Relaxed point defects in Ca3Ga2P4 (C2/c)

Each is one defect in a periodic cell, named by the atoms that it adds and removes. Nearby atoms may have rearranged, and its site needn't be the most stable one. Unless it was free, the lattice is the bulk crystal's, which may come from another functional.

One interstitial Ga atom (Ca18Ga13P24, charge +3), relaxed in r2SCAN:
55
Lattice="0 9.8517 0 -6.4235 4.9258 6.4509 12.5058 0 6.4502" pbc="T T T"
Ca -0.046 1.191 1.597
Ga -0.086 7.832 1.638
Ga 3.661 3.72 2.647
P 1.752 8.948 2.689
Ga -2.742 8.759 2.768
P 1.338 3.232 3.102
P 4.702 1.621 3.345
P -1.409 6.728 3.371
Ca 4.723 8.536 3.393
Ca -1.596 3.738 3.475
Ca 1.561 6.042 3.455
P 4.331 5.745 3.67
P -2.082 10.792 3.678
Ga 2.389 11.083 3.855
Ca 6.204 3.867 4.835
Ca -0.105 8.92 4.908
Ga 10.015 1.225 5.804
Ga 3.668 6.062 5.91
Ga -2.618 11.097 5.939
P 8.099 5.735 5.996
P -4.407 5.858 5.991
P 1.829 10.678 6.064
Ca 10.86 6.044 6.181
Ca -4.929 8.655 6.205
P 7.701 1.626 6.309
P 1.329 6.594 6.34
Ca 7.691 8.525 6.269
Ca 1.413 3.635 6.417
P -5.131 11.659 6.379
P 11.065 3.227 6.543
P 4.75 8.105 6.584
Ca 4.65 11.047 6.554
P -1.549 13.096 6.635
Ca -1.601 6.231 6.725
P 4.231 4 6.863
P -2.159 9.016 6.855
Ga -3.802 13.673 6.918
Ga 8.748 3.713 7.025
Ga 2.436 8.614 7.034
P 10.605 8.942 6.975
Ca 6.152 5.847 8.02
Ca -0.16 10.785 8.089
Ga 3.554 3.684 9.078
P 1.732 8.92 9.241
P 8.13 4.08 9.267
Ca 7.581 11.156 9.34
Ca 1.339 6.117 9.544
P 7.52 8.177 9.498
P 1.243 13.035 9.531
Ca 4.568 8.548 9.696
P 4.66 11.503 9.769
P 4.178 5.743 10.054
Ga 8.627 6.168 10.177
Ga 2.321 10.977 10.197
Ca 6.091 13.836 11.235

One interstitial Ga atom (Ca18Ga13P24, charge +2, atomic moments summing to 0.5 μB), relaxed in r2SCAN:
55
Lattice="0 9.8517 0 -6.4235 4.9258 6.4509 12.5058 0 6.4502" pbc="T T T"
Ca -0.015 1.194 1.588
Ga -0.027 7.849 1.613
Ga 3.703 3.749 2.612
P 1.84 8.977 2.723
P 1.384 3.246 3.093
P 4.773 1.672 3.316
Ca -1.587 3.745 3.419
Ca 1.551 6.071 3.399
P -1.458 6.695 3.363
Ca 4.747 8.578 3.375
P 4.35 5.778 3.64
P -2.013 10.774 3.604
Ga 2.466 11.094 3.823
Ca 6.229 3.904 4.823
Ca -0.08 8.935 4.859
Ga 10.004 1.235 5.808
Ga -2.608 11.092 5.846
Ga 3.692 6.093 5.879
P -4.434 5.844 6.029
P 8.131 5.77 5.995
P 1.869 10.703 6.039
Ca 10.913 6.069 6.237
Ca -4.89 8.667 6.222
P 7.693 1.672 6.323
P 1.355 6.616 6.318
Ca 7.722 8.57 6.268
P -5.023 11.632 6.309
Ca 1.439 3.653 6.38
P 11.076 3.239 6.535
Ca -1.602 6.231 6.63
P 4.778 8.133 6.567
Ca 4.685 11.082 6.569
P -1.517 13.099 6.571
P 4.254 4.035 6.85
P -2.103 9.027 6.823
P 10.621 8.976 6.911
Ga -3.772 13.658 6.934
Ga 8.759 3.741 7.03
Ga 2.464 8.643 7.019
Ca 6.181 5.884 8.025
Ca -0.136 10.813 8.055
Ga 3.576 3.717 9.07
Ga 9.802 8.728 9.155
P 1.765 8.955 9.232
P 8.126 4.093 9.265
Ca 7.631 11.155 9.41
Ca 1.355 6.155 9.496
P 7.545 8.177 9.509
P 1.264 13.065 9.514
Ca 4.599 8.577 9.72
P 4.683 11.533 9.771
P 4.187 5.776 10.047
Ga 8.658 6.162 10.24
Ga 2.349 11.012 10.201
Ca 6.116 13.851 11.23

P in place of one Ca atom (Ca17Ga12P25, charge +1), loosely relaxed in r2SCAN:
54
Lattice="0 9.8517 0 -6.4235 4.9258 6.4509 12.5058 0 6.4502" pbc="T T T"
Ca -0.05 0.979 1.592
Ga 3.67 3.725 2.58
Ga -2.602 8.666 2.677
P 1.359 3.218 2.86
P 1.857 8.999 2.88
Ca 1.435 6.134 3.182
Ca 4.676 8.583 3.253
P 4.818 1.692 3.371
P -1.505 6.624 3.38
Ca -1.547 3.665 3.459
P -2.021 10.73 3.645
Ga 2.471 1.283 3.709
P 4.281 5.76 3.65
Ga -3.811 6.09 3.833
Ca 6.181 3.924 4.807
Ca -0.119 8.903 4.837
Ga 3.564 6.12 5.85
Ga 9.904 1.188 5.886
Ga -2.702 11.041 5.887
P 8.069 5.878 5.995
P 1.867 10.923 6.02
P -4.43 5.768 6.065
P 7.603 1.721 6.301
P 1.348 6.779 6.337
Ca -4.921 8.573 6.328
P -5.019 11.548 6.339
P 11.002 3.227 6.549
Ca -1.57 6.113 6.546
Ca 4.756 11.022 6.486
Ca 10.963 6.175 6.621
P 4.768 8.114 6.568
Ca 7.698 8.654 6.666
P -1.604 13.034 6.663
P 1.845 3.184 6.829
P -2.093 8.948 6.811
P 4.026 3.933 6.857
P 10.509 8.982 6.865
Ga 8.712 3.781 6.998
Ga 2.486 8.736 7.069
Ga -3.889 13.556 7.09
Ca -0.241 10.743 8.02
Ca 6.145 5.905 8.092
P 1.365 12.989 9.062
Ga 3.745 3.692 9.197
P 8.063 4.068 9.238
P 1.787 8.993 9.276
Ca 1.348 6.183 9.388
P 7.569 8.144 9.571
Ca 7.668 11.119 9.638
Ca 4.619 8.594 9.89
P 4.73 11.523 9.889
P 4.162 5.777 10.104
Ga 2.399 11.022 10.218
Ca 6.15 13.809 11.356

P in place of one Ca atom (Ca17Ga12P25, charge -1), relaxed in r2SCAN:
54
Lattice="0 9.8517 0 -6.4235 4.9258 6.4509 12.5058 0 6.4502" pbc="T T T"
Ca -0.063 0.975 1.536
Ga 3.72 3.749 2.576
Ga -2.618 8.655 2.645
P 1.395 3.18 2.683
P 1.856 8.925 2.769
P 4.844 1.695 3.313
Ca 1.46 6.06 3.277
P -1.5 6.612 3.37
Ca 4.682 8.594 3.398
Ga 2.499 1.216 3.522
Ca -1.513 3.639 3.517
P -2.026 10.721 3.614
P 4.318 5.76 3.655
Ga -3.807 6.083 3.823
Ca 6.185 3.919 4.832
Ca -0.081 8.931 4.815
P 1.919 10.914 5.783
Ga 9.901 1.189 5.864
Ga 3.564 6.098 5.87
Ga -2.665 11.054 5.88
P -4.44 5.755 6.038
P 8.109 5.732 6.143
P 7.591 1.698 6.334
P 1.332 6.779 6.309
Ca -4.839 8.567 6.264
P -5.027 11.493 6.268
P 1.882 3.125 6.428
Ca 7.682 8.586 6.417
P 11.022 3.208 6.57
Ca -1.578 6.162 6.582
P 4.726 8.128 6.625
Ca 4.701 11.053 6.579
P -1.616 13.093 6.614
Ca 10.98 6.14 6.662
P 3.936 3.932 6.919
P -1.958 9.041 6.854
P 10.502 8.969 6.852
Ga 2.418 8.777 7.033
Ga -3.905 13.512 7.009
Ga 8.73 3.687 7.099
Ca 0.053 11.158 8.002
Ca 6.132 5.88 8.113
Ga 3.492 13.569 9.239
P 8.093 4.018 9.321
P 1.741 9.071 9.257
Ca 1.353 6.156 9.354
P 7.568 8.121 9.54
Ca 7.637 11.089 9.593
Ca 4.569 8.615 9.883
P 4.664 11.544 9.885
P 1.246 13.132 9.931
P 4.177 5.805 10.107
Ga 2.35 11.05 10.395
Ca 6.1 13.771 11.321

P in place of one Ca atom (Ca17Ga12P25, charge -3), relaxed in r2SCAN:
54
Lattice="0 9.8517 0 -6.4235 4.9258 6.4509 12.5058 0 6.4502" pbc="T T T"
Ca 0.024 0.906 1.577
Ga 3.738 3.673 2.597
P 1.463 3.101 2.723
Ga -2.557 8.726 2.655
P 1.83 8.851 2.871
Ca -1.483 3.69 3.11
P -1.472 6.704 3.341
P 4.836 1.634 3.397
Ca 4.675 8.53 3.505
P 4.266 5.722 3.668
P -1.948 10.776 3.667
Ca 1.336 5.82 3.769
Ga -3.722 6.088 3.826
Ga 2.455 11.013 3.78
Ca 6.246 3.954 4.843
Ca -0.014 8.955 4.92
P -0.25 3.797 5.602
Ga 9.959 1.195 5.806
Ga -2.664 10.982 5.933
P -4.407 5.72 6.03
Ga 3.636 6.046 5.968
P 1.908 10.833 6.048
P 8.215 5.782 6.111
P -5.025 11.484 6.181
P 7.659 1.707 6.317
Ca -4.826 8.539 6.317
Ca 7.737 8.61 6.342
P 11.077 3.216 6.521
Ca -1.483 6.097 6.549
P 1.42 6.779 6.488
Ca 4.66 11.142 6.51
Ca 11.043 6.185 6.575
P 4.835 8.149 6.626
P 10.553 9.007 6.84
P 4.376 4.068 6.93
P -1.986 8.937 6.859
Ga 8.765 3.71 7.046
Ga 2.503 8.79 7.004
P -1.709 12.925 6.991
Ga -3.998 13.496 7.08
Ca 0.001 11.009 8.047
Ca 6.232 5.919 8.086
Ga 3.546 3.712 9.059
P 8.137 4.043 9.279
P 1.821 9.041 9.285
Ca 1.356 6.153 9.409
P 7.635 8.153 9.565
Ca 7.706 11.104 9.602
Ca 4.641 8.614 9.766
P 4.719 11.556 9.85
P 1.297 13.095 9.768
P 4.199 5.798 10.047
Ga 2.418 11.052 10.345
Ca 6.113 13.798 11.249

P in place of one Ca atom (Ca17Ga12P25, charge -2, atomic moments summing to 0.5 μB), loosely relaxed in r2SCAN:
54
Lattice="0 9.8517 0 -6.4235 4.9258 6.4509 12.5058 0 6.4502" pbc="T T T"
Ca 0.013 0.918 1.57
Ga 3.736 3.683 2.629
Ga -2.565 8.723 2.644
P 1.44 3.104 2.773
P 1.862 8.863 2.838
Ca -1.481 3.72 3.159
P 4.829 1.639 3.381
P -1.475 6.702 3.353
Ca 4.701 8.532 3.539
Ca 1.394 5.919 3.616
P 4.287 5.727 3.673
P -1.944 10.786 3.653
Ga -3.746 6.112 3.806
Ga 2.473 10.998 3.777
Ca 6.249 3.932 4.861
Ca -0.023 8.937 4.895
P -0.068 3.823 5.727
Ga 9.951 1.195 5.819
Ga -2.665 10.976 5.895
P -4.418 5.752 6.02
Ga 3.624 6.021 5.959
P 1.889 10.785 6.032
P 8.211 5.772 6.109
P -4.987 11.508 6.202
P 7.655 1.699 6.341
Ca -4.846 8.559 6.334
Ca 7.728 8.602 6.343
P 1.38 6.704 6.437
P 11.082 3.218 6.549
Ca -1.559 6.145 6.51
Ca 4.644 11.132 6.539
Ca 11.037 6.182 6.556
P 4.801 8.133 6.629
P 10.554 9.001 6.843
P 4.357 4.053 6.935
P -1.985 8.972 6.878
Ga 2.472 8.744 7.007
P -1.667 12.945 6.98
Ga -3.979 13.534 7.046
Ga 8.767 3.708 7.055
Ca 6.215 5.909 8.081
Ca 0.018 10.986 8.067
Ga 3.542 3.705 9.073
P 8.151 4.051 9.291
P 1.81 9.006 9.285
Ca 1.348 6.134 9.389
P 7.633 8.166 9.566
Ca 7.692 11.115 9.568
Ca 4.63 8.603 9.776
P 1.294 13.079 9.774
P 4.718 11.544 9.858
P 4.189 5.794 10.056
Ga 2.415 11.032 10.341
Ca 6.107 13.803 11.247

P in place of one Ga atom (Ca18Ga11P25, charge +2), relaxed in r2SCAN:
54
Lattice="0 9.8517 0 -6.4235 4.9258 6.4509 12.5058 0 6.4502" pbc="T T T"
Ca -0.08 0.993 1.595
Ga 3.664 3.759 2.617
Ga -2.623 8.649 2.633
P 1.951 9.12 2.929
Ca 1.439 6.214 3.133
P 1.437 3.041 3.243
P 4.584 1.655 3.417
Ca -1.628 3.643 3.412
P -1.497 6.61 3.382
Ca 4.833 8.545 3.45
P 4.255 5.794 3.602
P -2.047 10.707 3.653
P 2.483 11.027 3.844
Ca 6.224 3.985 4.831
Ca -0.178 8.861 4.855
Ga 9.974 1.198 5.86
Ga 3.65 6.105 5.855
P 1.895 10.725 5.918
Ga -2.705 11.064 5.892
P 8.168 5.781 6.011
P -4.469 5.809 6.066
Ca -4.913 8.61 6.12
P 7.638 1.722 6.233
P 1.32 6.635 6.28
Ca 7.742 8.585 6.297
Ca 1.413 3.718 6.424
Ca -1.65 6.169 6.515
P -4.974 11.608 6.505
P 11.085 3.223 6.614
Ca 10.981 6.178 6.616
P 4.774 8.143 6.558
P -1.552 13.078 6.596
Ca 4.723 11.118 6.694
P 4.243 4.059 6.848
P -2.122 8.973 6.859
P 10.535 8.989 6.859
Ga 8.757 3.74 7.031
Ga 2.47 8.628 6.959
Ga -3.823 13.649 7.083
Ca 6.182 5.895 8.047
Ca -0.179 10.838 8.02
Ga 3.631 3.735 9.098
P 1.739 9.005 9.163
P 8.082 4.049 9.267
Ca 7.667 11.103 9.394
P 7.573 8.143 9.511
P 1.297 13.073 9.492
Ca 1.449 6.17 9.557
Ca 4.606 8.597 9.81
P 4.721 11.539 9.819
P 4.231 5.79 10.091
Ga 2.396 11.028 10.232
Ga 8.678 6.104 10.262
Ca 6.135 13.775 11.321

P in place of one Ga atom (Ca18Ga11P25, charge +1, atomic moments summing to 0.5 μB), loosely relaxed in r2SCAN:
54
Lattice="0 9.8517 0 -6.4235 4.9258 6.4509 12.5058 0 6.4502" pbc="T T T"
Ca -0.038 1.003 1.639
Ga 3.632 3.749 2.648
Ga -2.636 8.667 2.645
P 1.966 8.999 2.929
Ca 1.431 6.182 3.063
P 1.35 3.239 3.161
P 4.636 1.637 3.402
Ca -1.578 3.677 3.399
P -1.512 6.637 3.373
Ca 4.819 8.535 3.46
P 4.286 5.789 3.608
P -2.035 10.72 3.644
P 2.501 10.943 3.791
Ca 6.225 3.966 4.823
Ca -0.172 8.832 4.853
Ga 3.648 6.109 5.846
Ga 9.969 1.197 5.856
P 1.907 10.694 5.887
Ga -2.689 11.059 5.875
P 8.16 5.785 6.025
P -4.464 5.81 6.085
P 7.637 1.717 6.26
Ca 1.413 3.707 6.306
P 1.319 6.63 6.318
Ca -4.919 8.62 6.275
Ca 7.745 8.593 6.318
P -4.977 11.609 6.418
P 11.069 3.222 6.595
Ca -1.65 6.175 6.578
Ca 10.976 6.183 6.605
P 4.778 8.137 6.578
Ca 4.719 11.104 6.642
P -1.546 13.078 6.588
P 4.239 4.054 6.836
P -2.105 8.988 6.877
P 10.545 8.998 6.871
Ga 8.754 3.738 7.043
Ga 2.467 8.627 6.98
Ga -3.829 13.628 7.079
Ca -0.157 10.842 8.016
Ca 6.179 5.893 8.056
Ga 3.616 3.732 9.079
P 1.759 9.008 9.188
P 8.091 4.059 9.281
Ca 1.411 6.167 9.522
P 7.564 8.151 9.544
Ca 7.662 11.111 9.463
P 1.293 13.066 9.486
Ca 4.614 8.598 9.818
P 4.712 11.547 9.818
P 4.207 5.79 10.079
Ga 2.394 11.036 10.244
Ga 8.681 6.119 10.282
Ca 6.125 13.8 11.319

Ca in place of one P atom (Ca19Ga12P23, charge +1), relaxed in r2SCAN:
54
Lattice="0 9.8517 0 -6.4235 4.9258 6.4509 12.5058 0 6.4502" pbc="T T T"
Ca 0.009 0.899 1.576
Ga 3.714 3.666 2.695
Ca 1.507 6.138 2.943
P 1.357 3.232 3.084
P -1.546 6.524 3.09
P 1.936 9.047 3.087
Ca -1.604 3.696 3.177
P 5.062 1.729 3.346
Ca 4.78 8.575 3.572
P -2.007 10.614 3.639
P 4.252 5.765 3.695
Ga -3.795 6.051 3.833
Ga 2.924 11.129 4.228
Ca -0.318 8.302 4.79
Ca 6.287 3.968 4.856
Ca 0.319 11.271 4.978
Ga 9.975 1.214 5.848
Ga 3.575 6.221 5.919
Ga -2.718 10.986 5.893
P -4.351 5.732 6.11
P 8.186 5.819 6.051
Ca 7.708 8.618 6.218
P 7.662 1.718 6.32
Ca -4.912 8.537 6.323
P 1.26 6.6 6.429
P -4.961 11.563 6.384
Ca 1.506 3.879 6.537
Ca 10.999 6.167 6.475
P 11.077 3.21 6.596
P 4.604 8.293 6.553
P -1.446 12.956 6.571
Ca 4.751 11.175 6.722
Ga 2.057 8.978 6.797
P 10.528 8.991 6.788
P 4.26 4.119 6.862
P -2.08 8.943 6.883
Ga 8.763 3.75 7.032
Ca -1.639 6.073 6.963
Ga -3.874 13.545 7.225
Ca 6.198 5.936 8.048
Ca -0.197 10.761 8.238
Ga 9.847 8.586 8.969
Ga 3.666 3.765 9.119
P 1.812 9.056 9.229
P 8.062 4.025 9.253
Ca 1.48 6.266 9.514
Ca 7.676 11.074 9.488
P 1.319 13.094 9.495
P 7.585 8.113 9.571
Ca 4.596 8.624 9.689
P 4.754 11.569 9.838
P 4.277 5.815 10.098
Ga 2.414 11.057 10.264
Ca 6.174 13.802 11.302

Ca in place of one P atom (Ca19Ga12P23, charge +3), loosely relaxed in r2SCAN:
54
Lattice="0 9.8517 0 -6.4235 4.9258 6.4509 12.5058 0 6.4502" pbc="T T T"
Ca -0.24 0.885 1.61
Ga 2.705 1.303 2.006
Ga 3.733 3.861 2.661
P 1.952 9.093 2.941
P 4.833 1.675 3.02
P 1.414 3.207 2.961
Ca 1.472 6.204 3.022
Ca -1.593 3.633 3.349
P -1.49 6.621 3.37
Ca 4.802 8.604 3.517
P 4.304 5.829 3.707
P -2.01 10.691 3.689
Ga -3.789 6.14 3.836
Ca 6.206 3.929 4.89
Ca -0.153 8.831 4.851
Ca 2.66 11.302 4.862
Ga 9.885 1.15 5.873
Ga 3.588 6.14 5.92
Ga -2.665 10.981 5.905
P 8.105 5.76 6.148
P -4.374 5.699 6.21
P 7.59 1.712 6.319
Ca -1.492 6.141 6.329
Ca -4.963 8.578 6.313
Ca 7.649 8.561 6.302
P 1.337 6.718 6.359
P -4.992 11.499 6.388
P 11.015 3.154 6.639
P 4.661 8.205 6.617
P -1.514 13.001 6.618
Ca 10.932 6.144 6.669
P 4.018 3.831 6.793
Ca 1.225 3.958 6.768
P -2.091 8.948 6.873
P 10.436 8.941 6.872
Ga 2.273 8.956 6.97
Ga 8.708 3.707 7.123
Ga -3.813 13.395 7.147
Ca 4.965 11.024 7.273
Ca 6.121 5.881 8.115
Ca -0.152 10.771 8.127
Ga 9.825 8.661 9.108
Ga 3.57 13.507 9.154
P 1.778 9.025 9.311
P 8.055 4.056 9.387
Ca 1.398 6.258 9.528
P 7.541 8.124 9.633
P 1.252 13.066 9.604
Ca 7.696 11.089 9.769
Ca 4.549 8.526 9.979
P 4.183 5.726 10.102
P 4.703 11.523 10.069
Ga 2.334 11.019 10.379
Ca 6.066 13.766 11.394

Ca in place of one P atom (Ca19Ga12P23, charge +5), loosely relaxed in r2SCAN:
54
Lattice="0 9.8517 0 -6.4235 4.9258 6.4509 12.5058 0 6.4502" pbc="T T T"
Ca -0.238 0.909 1.609
Ga 2.688 1.306 1.99
Ga 3.725 3.856 2.603
P 1.427 3.21 2.946
Ca 1.452 6.213 2.942
P 4.844 1.688 2.972
P 1.94 9.133 2.977
Ca -1.596 3.647 3.346
P -1.507 6.63 3.35
Ca 4.763 8.621 3.46
P 4.274 5.823 3.665
P -2.013 10.711 3.675
Ca -0.224 8.792 4.756
Ca 2.752 11.42 4.831
Ca 6.162 3.941 4.893
Ga 3.565 5.994 5.831
Ga 9.907 1.17 5.872
Ga -2.678 11.001 5.882
P 8.091 5.746 6.113
P -4.382 5.71 6.2
P 7.601 1.727 6.282
Ca -1.529 6.145 6.304
P 1.329 6.682 6.308
Ca -4.946 8.592 6.306
Ca 7.706 8.558 6.332
P -4.996 11.523 6.381
P 4.704 8.165 6.522
P -1.527 13.011 6.614
P 11.021 3.174 6.662
Ca 10.931 6.171 6.7
P 3.961 3.751 6.779
P -2.057 8.971 6.837
Ca 1.156 3.984 6.875
P 10.449 8.965 6.864
Ga 8.71 3.718 7.122
Ga -3.83 13.414 7.142
Ga 2.578 8.324 7.314
Ca 5.059 11.016 7.325
Ca 6.142 5.903 8.128
Ca -0.275 10.824 8.158
Ga 9.811 8.688 9.094
P 1.738 9.13 9.226
Ga 3.556 13.523 9.168
P 8.044 4.069 9.371
P 7.524 8.145 9.609
P 1.233 13.072 9.64
Ca 1.345 6.22 9.715
Ca 7.709 11.119 9.792
P 4.153 5.764 10.064
P 4.714 11.553 10.081
Ca 4.595 8.552 10.157
Ga 8.704 6.149 10.266
Ga 2.383 11.083 10.389
Ca 6.064 13.8 11.387

Ca in place of one P atom (Ca19Ga12P23, charge -1), loosely relaxed in r2SCAN:
54
Lattice="0 9.8517 0 -6.4235 4.9258 6.4509 12.5058 0 6.4502" pbc="T T T"
Ca 0.024 10.41 1.48
Ga 3.279 3.88 2.535
Ca -0.032 3.416 2.698
Ga -2.293 8.744 2.743
P 1.938 8.917 2.915
Ca 1.575 6.279 3.342
P 4.707 1.778 3.356
P -1.275 5.956 3.391
Ca 4.731 8.62 3.469
P -1.83 11.227 3.518
Ga 2.211 1.389 3.645
P 4.357 5.796 3.683
Ca -2.732 3.752 4.528
Ca 6.228 3.946 4.817
Ca -0.176 8.849 4.772
Ga 10.054 1.138 5.757
Ga -2.435 11.005 5.817
Ga 3.646 6.122 5.876
Ca -4.693 8.563 5.892
P -4.334 5.719 5.952
P 8.297 5.762 6.045
P 1.775 10.728 6.012
P -4.807 11.585 6.049
P 7.736 1.694 6.218
P 1.341 6.623 6.35
Ca 7.789 8.577 6.295
Ca 4.602 11.11 6.357
P 11.261 3.141 6.488
Ca 11.136 6.137 6.62
P 4.761 8.187 6.59
Ca 1.406 3.646 6.694
P 10.548 8.919 6.746
P 4.228 4.046 6.832
Ca -1.573 6.185 6.803
P -1.998 8.98 6.834
Ga 8.909 3.695 6.979
Ga 2.418 8.708 7.042
P -1.495 13.024 6.976
Ga -3.864 13.461 7.221
Ca 6.127 5.979 7.929
Ca -0.123 10.722 8.152
P 7.885 4.152 9.041
Ga 3.644 3.723 9.084
P 1.866 8.976 9.311
Ca 7.76 11.172 9.288
P 7.72 8.218 9.394
Ca 1.34 6.214 9.582
P 1.331 13.079 9.593
Ca 4.704 8.621 9.731
P 4.773 11.546 9.779
P 4.205 5.823 9.969
Ga 8.79 6.187 9.983
Ga 2.48 11.036 10.276
Ca 6.111 13.796 11.172

Ca in place of one P atom (Ca19Ga12P23, charge -3), relaxed in r2SCAN:
54
Lattice="0 9.8517 0 -6.4235 4.9258 6.4509 12.5058 0 6.4502" pbc="T T T"
Ca 0.078 0.957 1.693
Ga 3.512 3.413 2.504
P 1.172 3.466 2.549
Ca 1.465 6.341 2.609
P 1.869 9.11 3.098
P 5.008 1.675 3.208
Ca -1.569 3.624 3.249
P -1.534 6.574 3.238
Ca 4.752 8.498 3.286
P -2.066 10.681 3.537
P 4.031 5.574 3.677
Ga -3.823 6.077 3.84
Ga 2.094 10.854 4.696
Ca 6.185 3.995 4.832
Ca -0.241 8.646 4.824
Ca 1.685 4.068 5.193
Ga -2.547 11.018 5.797
Ga 9.953 1.204 5.856
Ca 4.874 10.994 6.029
P -4.382 5.792 6.099
Ga 3.703 6.102 6.064
Ca -5.063 8.571 6.134
P 8.116 5.767 6.163
P -4.818 11.679 6.229
P 7.656 1.726 6.265
P 1.334 6.676 6.441
Ca 7.692 8.603 6.427
P -0.879 12.676 6.497
P 11.009 3.223 6.572
Ca 10.989 6.178 6.596
P 4.846 8.246 6.637
P -2.33 8.762 6.641
Ga 2.419 8.882 6.683
Ca -1.464 5.959 6.759
P 10.542 8.994 6.838
P 4.033 3.658 6.958
Ga 8.735 3.707 7.059
Ga -3.632 13.682 7.261
Ca 1.848 11.811 7.497
Ca 6.059 5.828 8.027
Ca -0.633 10.245 8.085
Ga 9.841 8.636 9.044
P 1.8 9.226 9.146
Ga 3.67 3.743 9.26
P 8.071 4.033 9.276
Ca 1.425 6.279 9.38
P 7.542 8.115 9.498
Ca 4.597 8.738 9.531
Ca 7.614 11.119 9.564
P 1.363 13.191 9.916
P 4.26 5.865 10.109
P 4.744 11.59 10.155
Ga 2.401 11.093 10.469
Ca 6.2 13.847 11.382

Ca in place of one P atom (Ca19Ga12P23, charge +2, atomic moments summing to 0.5 μB), loosely relaxed in r2SCAN:
54
Lattice="0 9.8517 0 -6.4235 4.9258 6.4509 12.5058 0 6.4502" pbc="T T T"
Ca 0.003 0.903 1.571
Ga 3.739 3.685 2.707
Ca 1.504 6.109 2.935
P 1.932 8.992 3.028
P -1.536 6.515 3.116
P 1.404 3.166 3.186
Ca -1.637 3.69 3.176
P 4.996 1.714 3.404
Ca 4.792 8.556 3.564
P -2.004 10.615 3.645
P 4.249 5.772 3.699
Ga -3.799 6.044 3.823
Ga 2.821 11.016 4.029
Ca -0.314 8.322 4.766
Ca 6.286 3.987 4.872
Ca 0.241 11.316 5.05
Ga 9.987 1.211 5.859
Ga 3.593 6.215 5.925
Ga -2.732 10.988 5.899
P 8.193 5.818 6.045
P -4.35 5.73 6.102
Ca -4.902 8.531 6.225
Ca 7.724 8.616 6.22
P 7.667 1.725 6.304
P 1.285 6.687 6.435
P -4.968 11.551 6.377
Ca 11 6.164 6.485
P 11.096 3.208 6.612
Ca 1.474 3.961 6.577
P 4.639 8.276 6.561
P -1.455 12.973 6.595
Ca 4.753 11.168 6.697
Ga 2.192 8.979 6.83
P 10.536 8.989 6.803
P 4.234 4.104 6.856
P -2.058 8.956 6.894
Ga 8.771 3.752 7.026
Ca -1.65 6.091 6.957
Ga -3.875 13.534 7.175
Ca 6.195 5.931 8.047
Ca -0.189 10.797 8.267
Ga 9.85 8.575 8.977
Ga 3.662 3.77 9.12
P 8.052 4.02 9.246
P 1.806 9.071 9.212
Ca 7.667 11.071 9.462
P 1.313 13.113 9.506
Ca 1.476 6.266 9.573
P 7.588 8.108 9.566
Ca 4.607 8.627 9.71
P 4.75 11.571 9.826
P 4.273 5.819 10.101
Ga 2.422 11.071 10.261
Ca 6.163 13.799 11.297

Ca in place of one P atom (Ca19Ga12P23, charge +4, atomic moments summing to 0.3 μB), loosely relaxed in r2SCAN:
54
Lattice="0 9.8517 0 -6.4235 4.9258 6.4509 12.5058 0 6.4502" pbc="T T T"
Ca -0.243 0.894 1.615
Ga 2.69 1.306 2.006
Ga 3.728 3.855 2.645
P 4.833 1.675 3.003
P 1.423 3.198 2.991
Ca 1.462 6.206 2.981
P 1.949 9.107 2.958
Ca -1.597 3.639 3.353
P -1.501 6.624 3.365
Ca 4.795 8.605 3.456
P 4.296 5.828 3.681
P -2.014 10.699 3.686
Ga -3.8 6.144 3.828
Ca -0.187 8.815 4.81
Ca 6.18 3.935 4.889
Ca 2.707 11.308 4.87
Ga 9.896 1.161 5.872
Ga 3.592 6.086 5.875
Ga -2.674 10.988 5.9
P 8.093 5.76 6.128
P -4.382 5.704 6.208
P 7.598 1.723 6.284
Ca -1.514 6.142 6.325
P 1.337 6.694 6.337
Ca -4.958 8.583 6.317
Ca 7.67 8.568 6.307
P -4.997 11.507 6.389
P 4.66 8.213 6.558
P -1.525 13.007 6.619
P 11.017 3.166 6.65
Ca 10.927 6.158 6.691
P 4.008 3.811 6.789
Ca 1.203 3.95 6.773
P -2.08 8.957 6.864
P 10.435 8.953 6.871
Ga 8.706 3.714 7.119
Ga 2.395 8.679 7.105
Ga -3.825 13.403 7.145
Ca 5.025 11.038 7.312
Ca 6.132 5.885 8.12
Ca -0.195 10.788 8.131
Ga 9.816 8.671 9.105
Ga 3.573 13.519 9.158
P 1.769 9.071 9.295
P 8.047 4.059 9.379
Ca 1.381 6.241 9.585
P 7.526 8.132 9.616
P 1.252 13.071 9.599
Ca 7.702 11.099 9.795
P 4.173 5.745 10.086
Ca 4.575 8.541 10.07
P 4.708 11.541 10.081
Ga 2.357 11.063 10.382
Ca 6.064 13.782 11.396

Ca in place of one P atom (Ca19Ga12P23, charge -2, atomic moments summing to 0.4 μB), loosely relaxed in r2SCAN:
54
Lattice="0 9.8517 0 -6.4235 4.9258 6.4509 12.5058 0 6.4502" pbc="T T T"
Ca 0.096 0.943 1.704
Ga 3.507 3.399 2.55
P 1.165 3.457 2.561
Ca 1.465 6.342 2.606
P 1.889 9.089 3.12
P 5.021 1.677 3.241
Ca -1.589 3.619 3.215
P -1.519 6.571 3.228
Ca 4.761 8.509 3.298
P -2.052 10.669 3.549
P 4.041 5.591 3.699
Ga -3.805 6.075 3.843
Ga 2.092 10.857 4.716
Ca 6.216 3.973 4.825
Ca -0.258 8.645 4.813
Ca 1.615 4.05 5.207
Ga -2.555 11.01 5.804
Ga 9.96 1.197 5.862
Ga 3.626 6.117 6.015
P -4.356 5.771 6.1
P 8.135 5.751 6.144
Ca -5.056 8.546 6.132
Ca 4.863 10.986 6.076
P -4.836 11.661 6.22
P 7.652 1.713 6.27
P 1.327 6.682 6.448
Ca 7.723 8.584 6.397
P -0.936 12.7 6.545
P 11.006 3.218 6.58
Ca 10.995 6.175 6.557
P 4.821 8.135 6.571
P -2.322 8.768 6.683
Ga 2.391 8.91 6.684
Ca -1.489 5.973 6.798
P 10.548 8.991 6.837
P 4.064 3.842 6.924
Ga 8.732 3.699 7.069
Ga -3.65 13.648 7.26
Ca 1.881 11.828 7.503
Ca 6.121 5.833 8.057
Ca -0.628 10.271 8.097
Ga 9.843 8.629 9.038
P 1.788 9.235 9.141
Ga 3.664 3.798 9.254
P 8.06 4.032 9.286
Ca 1.434 6.284 9.387
P 7.542 8.11 9.496
Ca 4.582 8.705 9.528
Ca 7.635 11.114 9.575
P 1.367 13.204 9.9
P 4.735 11.593 10.017
P 4.285 5.885 10.117
Ga 2.407 11.1 10.45
Ca 6.203 13.847 11.384
